Relaxed surfaces of CdBe5Se6 (P31m)

Miller indices refer to the conventional cell with roughly a = 6.5 Å, c = 6.2 Å. A slab's termination, or an adsorbate's site, needn't be the most stable one. Unless it was free, the lattice is the bulk crystal's, which may come from another functional.

A (10-10) slab (10 Be, 2 Cd and 12 Se atoms), relaxed in r2SCAN with the first 8 atoms held:
24
Lattice="6.1635 0 0 0 6.5041 0 0 0 23.7679" pbc="T T F"
Se 5.299 4.482 10.692
Se 2.239 0 10.945
Be 6.133 0 10.945
Be 3.065 4.373 10.882
Se 5.299 0.792 12.823
Be 3.065 1.011 12.823
Se 2.591 3.252 12.823
Cd 6.148 3.252 12.823
Se 5.272 3.912 6.992
Se 2.705 0.045 7.176
Cd 0.19 6.181 7.455
Be 3.354 4.557 7.699
Be 6.081 3.276 8.96
Be 3.072 1.089 9.11
Se 2.233 3.245 9.082
Se 5.319 1.225 9.286
Se 2.235 6.483 14.675
Be 6.107 0.032 14.784
Be 3.054 4.343 14.775
Se 5.292 4.479 15.006
Be 3.243 1.424 15.991
Be 0.156 2.958 16.114
Se 5.306 1.135 16.532
Se 2.238 3.24 16.521

A (10-10) slab (10 Be, 2 Cd and 12 Se atoms), relaxed in r2SCAN:
24
Lattice="6.1635 0 0 0 6.5041 0 0 0 24.2734" pbc="T T F"
Se 5.235 4.456 6.956
Se 2.186 0.001 7.504
Be 0.1 6.104 7.831
Be 3.302 4.699 7.86
Cd 6.107 3.3 9.132
Se 5.263 0.824 9.306
Be 3.007 0.986 9.323
Se 2.561 3.254 9.357
Se 2.213 0.015 11.221
Be 6.103 0.019 11.225
Be 3.041 4.387 11.281
Se 5.289 4.47 11.385
Se 5.289 1.218 12.888
Be 3.041 1.135 12.993
Be 6.103 3.272 13.049
Se 2.213 3.267 13.053
Se 2.561 0.002 14.917
Se 5.263 4.076 14.968
Be 3.007 4.238 14.95
Cd 6.107 0.048 15.141
Be 3.302 1.447 16.414
Be 0.1 2.852 16.442
Se 2.186 3.253 16.77
Se 5.235 1.204 17.317

A (11-20) slab (20 Be, 4 Cd and 24 Se atoms), relaxed in r2SCAN with the first 24 atoms held:
48
Lattice="6.1635 0 0 0 11.2654 0 0 0 25.3661" pbc="T T F"
Se 5.299 2.13 10.442
Se 5.299 9.135 10.442
Be 3.065 1.941 10.551
Be 3.065 9.324 10.551
Be 3.065 5.633 10.661
Se 5.299 5.633 10.88
Se 2.591 0 11.672
Cd 6.148 0 11.672
Se 2.239 3.755 11.672
Be 6.133 3.755 11.672
Se 2.239 7.51 11.672
Be 6.133 7.51 11.672
Se 5.299 3.502 13.694
Se 5.299 7.763 13.694
Be 3.065 3.692 13.803
Be 3.065 7.574 13.803
Be 3.065 0 13.913
Se 5.299 0 14.132
Se 2.239 1.878 14.924
Be 6.133 1.878 14.924
Se 2.591 5.633 14.924
Cd 6.148 5.633 14.924
Se 2.239 9.388 14.924
Be 6.133 9.388 14.924
Se 5.313 3.501 6.985
Se 5.313 7.764 6.985
Se 5.321 0 7.414
Be 3.409 3.669 7.845
Be 3.409 7.597 7.845
Be 3.292 0 7.963
Be 6.003 1.888 8.319
Cd 6.032 5.633 8.295
Be 6.003 9.378 8.319
Se 2.224 1.882 8.434
Se 2.224 9.384 8.434
Se 2.551 5.633 8.457
Se 5.303 2.131 17.001
Se 5.303 9.134 17.001
Be 3.023 1.925 17.081
Be 3.023 9.341 17.081
Be 3.012 5.633 17.178
Se 5.293 5.633 17.506
Be 0.255 3.827 17.687
Be 0.255 7.438 17.687
Cd 0.296 0 17.875
Se 2.772 0 18.233
Se 2.292 3.751 18.151
Se 2.292 7.514 18.151

A (21-30) slab (25 Be, 5 Cd and 30 Se atoms), relaxed in r2SCAN with the first 23 atoms held:
60
Lattice="6.1635 0 0 0 17.2082 0 0 0 25.1204" pbc="T T F"
Se 5.299 14.151 10.643
Se 2.239 2.458 10.834
Be 6.133 2.458 10.834
Be 3.065 13.986 10.786
Se 5.299 9.967 11.448
Be 3.065 10.174 11.519
Se 2.239 15.979 11.543
Be 6.133 15.979 11.543
Be 3.065 6.569 12.325
Se 2.591 12.292 12.253
Cd 6.148 12.292 12.253
Se 5.299 6.611 12.54
Se 5.299 3.089 12.772
Be 3.065 2.924 12.915
Se 2.239 8.604 12.963
Be 6.133 8.604 12.963
Se 5.299 16.113 13.577
Be 3.065 16.319 13.648
Se 2.239 4.917 13.672
Be 6.133 4.917 13.672
Se 2.591 1.229 14.382
Cd 6.148 1.229 14.382
Be 3.065 12.715 14.454
Se 5.281 14.802 6.97
Be 3.381 15.186 7.853
Se 2.708 0.022 8.008
Se 5.314 11.46 8.068
Cd 0.192 16.789 8.151
Se 5.319 7.95 8.318
Be 3.285 11.566 8.612
Be 6.006 13.471 8.596
Se 2.221 13.491 8.723
Se 5.335 3.743 9.176
Be 3.412 7.952 9.187
Be 6.012 9.786 9.318
Se 2.224 9.813 9.43
Be 3.4 4.097 9.921
Cd 6.049 6.105 10.002
Be 3.081 0.399 10.17
Se 2.563 6.146 10.153
Se 5.328 0.461 10.387
Se 5.307 12.781 14.711
Se 5.302 9.25 14.959
Be 3.024 9.071 15.07
Se 2.245 14.753 15.072
Be 6.121 14.78 15.189
Be 0.237 11.054 15.31
Se 5.299 5.053 15.76
Be 3.022 5.294 15.795
Se 2.283 11.076 15.766
Cd 0.289 7.313 16.211
Be 3.017 1.713 16.585
Se 2.765 7.399 16.562
Be 0.248 3.512 16.754
Be 3.26 15.704 16.781
Se 5.288 1.701 16.918
Se 2.283 3.716 17.197
Se 5.322 15.249 17.202
Be 0.188 17.1 17.398
Se 2.261 0.042 17.867
